Relaxed structures from a DFT study of CHF3 adsorbed on bare Co(0001)

They can include metastable forms and reference structures, such as a clean host or a free molecule. Learned potentials proposed many of the starting structures, and made any amorphous part.

A slab (1 C, 64 Co, 3 F and 1 H atoms, net moment 115.3 μB), relaxed in r2SCAN+rVV10 with the first 32 atoms held:
69
Lattice="9.8533 0 0 -4.9267 8.5332 0 0 0 23" pbc="T T F"
Co 0 1.422 5
Co 2.463 1.422 5
Co 4.927 1.422 5
Co 7.39 1.422 5
Co -1.232 3.555 5
Co 1.232 3.555 5
Co 3.695 3.555 5
Co 6.158 3.555 5
Co -2.463 5.689 5
Co 0 5.689 5
Co 2.463 5.689 5
Co 4.927 5.689 5
Co -3.695 7.822 5
Co -1.232 7.822 5
Co 1.232 7.822 5
Co 3.695 7.822 5
Co 1.232 0.711 7.001
Co 3.695 0.711 7.001
Co 6.158 0.711 7.001
Co 8.622 0.711 7.001
Co 0 2.844 7.001
Co 2.463 2.844 7.001
Co 4.927 2.844 7.001
Co 7.39 2.844 7.001
Co -1.232 4.978 7.001
Co 1.232 4.978 7.001
Co 3.695 4.978 7.001
Co 6.158 4.978 7.001
Co -2.463 7.111 7.001
Co 0 7.111 7.001
Co 2.463 7.111 7.001
Co 4.927 7.111 7.001
Co -0.04 1.446 9.061
Co 2.423 1.443 9.057
Co 4.886 1.445 9.062
Co 7.35 1.446 9.062
Co -1.273 3.578 9.061
Co 1.19 3.581 9.06
Co 3.656 3.581 9.06
Co 6.119 3.578 9.062
Co -2.503 5.712 9.061
Co -0.039 5.711 9.064
Co 2.423 5.71 9.068
Co 4.885 5.712 9.065
Co -3.735 7.845 9.062
Co -1.272 7.845 9.062
Co 1.192 7.846 9.061
Co 3.655 7.846 9.06
Co 1.199 0.732 10.991
Co 3.661 0.732 10.991
Co 6.124 0.732 10.989
Co 8.589 0.732 10.989
Co -0.033 2.861 10.988
Co 2.43 2.857 10.975
Co 4.892 2.861 10.987
Co 7.357 2.863 10.99
Co -1.268 4.996 10.988
Co 1.195 4.995 10.998
Co 3.664 4.995 10.998
Co 6.127 4.996 10.988
Co -2.497 7.131 10.99
Co -0.036 7.133 10.988
Co 2.43 7.134 10.986
Co 4.895 7.133 10.988
H 2.435 3.278 13.893
F 1.349 4.958 14.058
F 3.522 4.958 14.052
C 2.436 4.247 14.401
F 2.44 4.099 15.726

A slab (1 C, 64 Co, 3 F and 1 H atoms, net moment 115.3 μB), relaxed in r2SCAN+rVV10 with the first 32 atoms held:
69
Lattice="9.8533 0 0 -4.9267 8.5332 0 0 0 23" pbc="T T F"
Co 0 1.422 5
Co 2.463 1.422 5
Co 4.927 1.422 5
Co 7.39 1.422 5
Co -1.232 3.555 5
Co 1.232 3.555 5
Co 3.695 3.555 5
Co 6.158 3.555 5
Co -2.463 5.689 5
Co 0 5.689 5
Co 2.463 5.689 5
Co 4.927 5.689 5
Co -3.695 7.822 5
Co -1.232 7.822 5
Co 1.232 7.822 5
Co 3.695 7.822 5
Co 1.232 0.711 7.001
Co 3.695 0.711 7.001
Co 6.158 0.711 7.001
Co 8.622 0.711 7.001
Co 0 2.844 7.001
Co 2.463 2.844 7.001
Co 4.927 2.844 7.001
Co 7.39 2.844 7.001
Co -1.232 4.978 7.001
Co 1.232 4.978 7.001
Co 3.695 4.978 7.001
Co 6.158 4.978 7.001
Co -2.463 7.111 7.001
Co 0 7.111 7.001
Co 2.463 7.111 7.001
Co 4.927 7.111 7.001
Co -0.04 1.443 9.064
Co 2.422 1.445 9.065
Co 4.887 1.446 9.061
Co 7.351 1.445 9.063
Co -1.274 3.58 9.057
Co 1.193 3.58 9.057
Co 3.655 3.579 9.062
Co 6.118 3.579 9.063
Co -2.504 5.712 9.062
Co -0.04 5.712 9.062
Co 2.423 5.712 9.062
Co 4.887 5.712 9.061
Co -3.735 7.847 9.066
Co -1.272 7.845 9.061
Co 1.191 7.845 9.062
Co 3.654 7.846 9.064
Co 1.2 0.734 10.999
Co 3.664 0.731 10.987
Co 6.123 0.731 10.988
Co 8.586 0.732 10.994
Co -0.034 2.87 10.974
Co 2.43 2.867 10.987
Co 4.894 2.865 10.99
Co 7.357 2.866 10.988
Co -1.264 4.996 10.99
Co 1.197 4.995 10.99
Co 3.661 4.997 10.989
Co 6.126 4.996 10.99
Co -2.495 7.128 10.988
Co -0.034 7.129 10.989
Co 2.428 7.128 10.988
Co 4.893 7.127 10.986
H -0.239 2.466 13.834
F 8.799 0.653 14.097
F 1.093 0.979 14.055
C -0.084 1.535 14.388
F -0.09 1.75 15.703

A slab (1 C, 64 Co, 3 F and 1 H atoms, net moment 115.3 μB), relaxed in r2SCAN+rVV10 with the first 32 atoms held:
69
Lattice="9.8533 0 0 -4.9267 8.5332 0 0 0 23" pbc="T T F"
Co 0 1.422 5
Co 2.463 1.422 5
Co 4.927 1.422 5
Co 7.39 1.422 5
Co -1.232 3.555 5
Co 1.232 3.555 5
Co 3.695 3.555 5
Co 6.158 3.555 5
Co -2.463 5.689 5
Co 0 5.689 5
Co 2.463 5.689 5
Co 4.927 5.689 5
Co -3.695 7.822 5
Co -1.232 7.822 5
Co 1.232 7.822 5
Co 3.695 7.822 5
Co 1.232 0.711 7.001
Co 3.695 0.711 7.001
Co 6.158 0.711 7.001
Co 8.622 0.711 7.001
Co 0 2.844 7.001
Co 2.463 2.844 7.001
Co 4.927 2.844 7.001
Co 7.39 2.844 7.001
Co -1.232 4.978 7.001
Co 1.232 4.978 7.001
Co 3.695 4.978 7.001
Co 6.158 4.978 7.001
Co -2.463 7.111 7.001
Co 0 7.111 7.001
Co 2.463 7.111 7.001
Co 4.927 7.111 7.001
Co -0.039 1.445 9.065
Co 2.42 1.446 9.061
Co 4.888 1.446 9.058
Co 7.35 1.445 9.063
Co -1.272 3.579 9.061
Co 1.191 3.58 9.062
Co 3.655 3.579 9.061
Co 6.118 3.579 9.063
Co -2.504 5.713 9.065
Co -0.04 5.712 9.062
Co 2.423 5.712 9.062
Co 4.886 5.712 9.061
Co -3.734 7.846 9.068
Co -1.273 7.843 9.061
Co 1.191 7.846 9.062
Co 3.654 7.845 9.061
Co 1.198 0.734 10.998
Co 3.667 0.734 10.975
Co 6.123 0.73 10.991
Co 8.584 0.731 10.988
Co -0.034 2.866 10.987
Co 2.432 2.865 10.988
Co 4.892 2.862 10.991
Co 7.355 2.863 10.99
Co -1.264 4.995 10.987
Co 1.198 4.997 10.99
Co 3.661 4.996 10.989
Co 6.123 4.994 10.988
Co -2.494 7.129 10.998
Co -0.032 7.132 10.988
Co 2.429 7.13 10.989
Co 4.889 7.128 10.985
H 3.295 0.519 13.937
F 1.294 0.619 14.049
F -2.547 7.269 14.042
C 2.443 0.026 14.414
F 2.537 0.075 15.742

A slab (1 C, 64 Co, 3 F and 1 H atoms, net moment 115.3 μB), relaxed in r2SCAN+rVV10 with the first 32 atoms held:
69
Lattice="9.8533 0 0 -4.9267 8.5332 0 0 0 23" pbc="T T F"
Co 0 1.422 5
Co 2.463 1.422 5
Co 4.927 1.422 5
Co 7.39 1.422 5
Co -1.232 3.555 5
Co 1.232 3.555 5
Co 3.695 3.555 5
Co 6.158 3.555 5
Co -2.463 5.689 5
Co 0 5.689 5
Co 2.463 5.689 5
Co 4.927 5.689 5
Co -3.695 7.822 5
Co -1.232 7.822 5
Co 1.232 7.822 5
Co 3.695 7.822 5
Co 1.232 0.711 7.001
Co 3.695 0.711 7.001
Co 6.158 0.711 7.001
Co 8.622 0.711 7.001
Co 0 2.844 7.001
Co 2.463 2.844 7.001
Co 4.927 2.844 7.001
Co 7.39 2.844 7.001
Co -1.232 4.978 7.001
Co 1.232 4.978 7.001
Co 3.695 4.978 7.001
Co 6.158 4.978 7.001
Co -2.463 7.111 7.001
Co 0 7.111 7.001
Co 2.463 7.111 7.001
Co 4.927 7.111 7.001
Co -0.04 1.444 9.065
Co 2.42 1.447 9.065
Co 4.888 1.446 9.057
Co 7.35 1.445 9.062
Co -1.272 3.579 9.061
Co 1.193 3.579 9.065
Co 3.653 3.578 9.064
Co 6.118 3.579 9.062
Co -2.504 5.712 9.063
Co -0.04 5.712 9.062
Co 2.423 5.713 9.062
Co 4.887 5.712 9.061
Co -3.735 7.847 9.064
Co -1.272 7.843 9.057
Co 1.191 7.846 9.063
Co 3.654 7.845 9.061
Co 1.198 0.727 10.998
Co 3.667 0.728 10.975
Co 6.123 0.73 10.991
Co 8.585 0.73 10.988
Co -0.037 2.866 10.986
Co 2.433 2.865 10.998
Co 4.895 2.862 10.988
Co 7.355 2.863 10.99
Co -1.265 4.998 10.99
Co 1.197 5 10.988
Co 3.663 4.999 10.988
Co 6.125 4.997 10.99
Co -2.495 7.129 10.988
Co -0.034 7.132 10.991
Co 2.429 7.131 10.99
Co 4.892 7.128 10.988
H 3.333 0.941 13.927
F 2.408 2.717 14.049
F 1.334 0.828 14.057
C 2.483 1.426 14.414
F 2.59 1.371 15.741

A slab (1 C, 64 Co, 3 F and 1 H atoms, net moment 103.8 μB), relaxed in rev-vdW-DF2 with the first 32 atoms held:
69
Lattice="9.8918 0 0 -4.9459 8.5665 0 0 0 23.0897" pbc="T T F"
Co 0 1.428 5.019
Co 2.473 1.428 5.019
Co 4.946 1.428 5.019
Co 7.419 1.428 5.019
Co -1.237 3.569 5.019
Co 1.237 3.569 5.019
Co 3.709 3.569 5.019
Co 6.182 3.569 5.019
Co -2.473 5.711 5.019
Co 0 5.711 5.019
Co 2.473 5.711 5.019
Co 4.946 5.711 5.019
Co -3.709 7.853 5.019
Co -1.237 7.853 5.019
Co 1.237 7.853 5.019
Co 3.709 7.853 5.019
Co 1.237 0.714 7.028
Co 3.709 0.714 7.028
Co 6.182 0.714 7.028
Co 8.656 0.714 7.028
Co 0 2.855 7.028
Co 2.473 2.855 7.028
Co 4.946 2.855 7.028
Co 7.419 2.855 7.028
Co -1.237 4.997 7.028
Co 1.237 4.997 7.028
Co 3.709 4.997 7.028
Co 6.182 4.997 7.028
Co -2.473 7.139 7.028
Co 0 7.139 7.028
Co 2.473 7.139 7.028
Co 4.946 7.139 7.028
Co 0.011 1.421 9.071
Co 2.483 1.422 9.068
Co 4.958 1.422 9.068
Co 7.43 1.421 9.07
Co -1.226 3.563 9.07
Co 1.247 3.563 9.07
Co 3.721 3.563 9.07
Co 6.193 3.563 9.07
Co -2.462 5.705 9.07
Co 0.011 5.704 9.07
Co 2.484 5.705 9.07
Co 4.957 5.705 9.07
Co -3.698 7.846 9.071
Co -1.226 7.845 9.068
Co 1.248 7.846 9.07
Co 3.72 7.846 9.07
Co 1.245 0.711 11.016
Co 3.72 0.711 11.005
Co 6.188 0.709 11.016
Co 8.662 0.709 11.014
Co 4.953 2.849 11.016
Co 0.008 2.852 11.014
Co 2.482 2.85 11.014
Co 7.426 2.85 11.015
Co -1.228 4.992 11.015
Co 1.245 4.993 11.015
Co 3.717 4.992 11.015
Co 6.19 4.991 11.014
Co -2.463 7.134 11.016
Co 0.008 7.136 11.014
Co 2.48 7.134 11.015
Co 4.953 7.133 11.013
H 3.376 0.496 14.087
F 1.377 0.626 14.351
F -2.492 7.285 14.356
C 2.554 0.034 14.657
F 2.76 0.153 15.981

A slab (1 C, 64 Co, 3 F and 1 H atoms, net moment 105.9 μB), relaxed in vdW-DF2 with the first 32 atoms held:
69
Lattice="10.2031 0 0 -5.1016 8.8362 0 0 0 23.8165" pbc="T T F"
Co 0 1.472 5.178
Co 2.55 1.472 5.178
Co 5.102 1.472 5.178
Co 7.652 1.472 5.178
Co -1.276 3.681 5.178
Co 1.276 3.681 5.178
Co 3.826 3.681 5.178
Co 6.377 3.681 5.178
Co -2.55 5.891 5.178
Co 0 5.891 5.178
Co 2.55 5.891 5.178
Co 5.102 5.891 5.178
Co -3.826 8.1 5.178
Co -1.276 8.1 5.178
Co 1.276 8.1 5.178
Co 3.826 8.1 5.178
Co 1.276 0.736 7.25
Co 3.826 0.736 7.25
Co 6.377 0.736 7.25
Co 8.928 0.736 7.25
Co 0 2.945 7.25
Co 2.55 2.945 7.25
Co 5.102 2.945 7.25
Co 7.652 2.945 7.25
Co -1.276 5.155 7.25
Co 1.276 5.155 7.25
Co 3.826 5.155 7.25
Co 6.377 5.155 7.25
Co -2.55 7.363 7.25
Co 0 7.363 7.25
Co 2.55 7.363 7.25
Co 5.102 7.363 7.25
Co 0.013 1.465 9.36
Co 2.563 1.465 9.357
Co 5.116 1.466 9.357
Co 7.666 1.465 9.36
Co -1.262 3.674 9.36
Co 1.289 3.674 9.359
Co 3.84 3.674 9.359
Co 6.39 3.674 9.36
Co -2.538 5.883 9.36
Co 0.014 5.883 9.359
Co 2.564 5.883 9.36
Co 5.115 5.883 9.36
Co -3.813 8.092 9.36
Co -1.262 8.091 9.358
Co 1.289 8.092 9.36
Co 3.839 8.092 9.359
Co 1.287 0.732 11.361
Co 3.84 0.732 11.352
Co 6.385 0.73 11.362
Co 8.936 0.73 11.36
Co 0.01 2.94 11.36
Co 2.563 2.939 11.36
Co 5.111 2.937 11.362
Co 7.662 2.939 11.362
Co -1.264 5.148 11.361
Co 1.286 5.148 11.361
Co 3.836 5.147 11.361
Co 6.387 5.147 11.36
Co -2.538 7.357 11.361
Co 0.011 7.359 11.36
Co 2.56 7.357 11.361
Co 5.111 7.356 11.359
H 3.369 0.457 14.649
F 1.349 0.585 14.746
F -2.656 7.492 14.749
C -2.585 8.809 15.122
F 2.613 0.031 16.48

The free adsorbate (1 C, 3 F and 1 H atoms), relaxed in rev-vdW-DF2:
5
pbc="F F F"
C 0.046 -0.034 -0.028
H 0.836 -0.623 -0.516
F 0.423 1.256 0.089
F -0.211 -0.517 1.205
F -1.093 -0.081 -0.75

The free adsorbate (1 C, 3 F and 1 H atoms), relaxed in vdW-DF2:
5
pbc="F F F"
C 0.051 -0.038 -0.031
H 0.832 -0.62 -0.513
F 0.431 1.269 0.088
F -0.21 -0.526 1.218
F -1.103 -0.085 -0.762
